Relaxed structures: Ti6CO2

One point defect at a time was put into Ti6CO2: O vacancy; C interstitial. The perfect cell has 27 atoms. Its lattice was held, and the atoms relaxed.

Ti6CO2 (P-31m), relaxed in r2SCAN (VASP):
{"group": "P-31m", "cell": {"a": 5.192, "c": 4.792}, "sites": [["C", "1a", 0, 0, 0], ["O", "2d", "1/3", "2/3", 0.5], ["Ti", "6k", 0, 0.3337, 0.7546]]}

A neutral O vacancy in Ti6CO2 (P-31m), 27-atom cell, relaxed in r2SCAN (VASP):
{"group": "R32", "cell": {"a": 8.993, "c": 14.377}, "sites": [["C", "9e", 0, 0.6637, 0.5], ["O", "6c", 0, 0, 0.3326], ["O", "9d", 0, 0.3372, 0], ["Ti", "18f", 0.1061, 0.5522, 0.7514], ["Ti", "18f", 0.1086, 0.5542, 0.4167], ["Ti", "18f", 0.1094, 0.8888, 0.4189]]}

A neutral O vacancy in Ti6CO2 (P-31m), 27-atom cell, relaxed in PBEsol (VASP):
{"group": "R32", "cell": {"a": 8.912, "c": 14.263}, "sites": [["C", "9d", 0, 0.6644, 0], ["O", "6c", 0, 0, 0.1672], ["O", "9e", 0, 0.3355, 0.5], ["Ti", "18f", 0.1071, 0.5526, 0.2514], ["Ti", "18f", 0.109, 0.5541, 0.9165], ["Ti", "18f", 0.1101, 0.8893, 0.9183]]}

A neutral C interstitial in Ti6CO2 (P-31m), 27-atom cell, relaxed in r2SCAN (VASP):
28
Lattice="-2.5961 4.4967 4.7923 -2.5961 -4.4967 4.7923 5.1923 0 4.7923" pbc="T T T"
Ti -1.809 -2.934 3.689
Ti 0.759 -1.45 3.706
Ti 3.393 0.049 3.727
Ti -1.837 0.051 3.656
Ti 0.791 1.565 3.708
Ti -1.839 3.031 3.671
O -0.107 -2.952 4.878
C -0.13 0.05 4.874
C 5.141 0.077 4.878
Ti -0.938 1.563 6.042
Ti -0.934 -1.474 6.08
Ti 1.617 0.054 6.07
O -2.69 1.574 7.177
O 2.506 -1.482 7.262
C -2.671 -1.435 7.274
O 2.493 1.546 7.274
O -0.123 3.071 7.287
O -0.075 -2.955 7.371
Ti 0.792 -1.434 8.506
Ti -1.836 0.088 8.468
Ti 0.763 1.534 8.478
C -0.114 0.023 9.674
Ti 1.658 0.064 10.84
Ti -0.969 1.543 10.842
Ti 1.646 3.074 10.821
Ti 1.613 -2.947 10.878
Ti -0.967 -1.456 10.892
Ti -3.538 0.062 10.859

A neutral C interstitial in Ti6CO2 (P-31m), 27-atom cell, relaxed in PBEsol (VASP):
28
Lattice="-2.5725 4.4558 4.7544 -2.5725 -4.4558 4.7544 5.1451 0 4.7544" pbc="T T T"
Ti -1.82 0.051 3.622
Ti -1.822 3 3.642
Ti -1.786 -2.912 3.654
Ti 0.75 -1.441 3.67
Ti 3.353 0.044 3.696
Ti 0.786 1.557 3.682
O -0.103 -2.924 4.839
C -0.124 0.053 4.835
C 5.088 0.073 4.839
Ti -0.924 -1.46 6.037
Ti 1.606 0.053 6.029
Ti -0.933 1.555 5.997
O -2.665 1.558 7.118
O 2.483 -1.467 7.204
C -2.651 -1.424 7.216
O 2.471 1.533 7.216
O -0.121 3.042 7.229
O -0.075 -2.927 7.315
Ti 0.788 -1.427 8.436
Ti -1.818 0.089 8.396
Ti 0.757 1.524 8.404
C -0.107 0.025 9.598
Ti 1.623 3.041 10.737
Ti 1.595 -2.919 10.791
Ti -0.957 -1.443 10.811
Ti -3.507 0.068 10.779
Ti 1.65 0.062 10.751
Ti -0.965 1.529 10.763
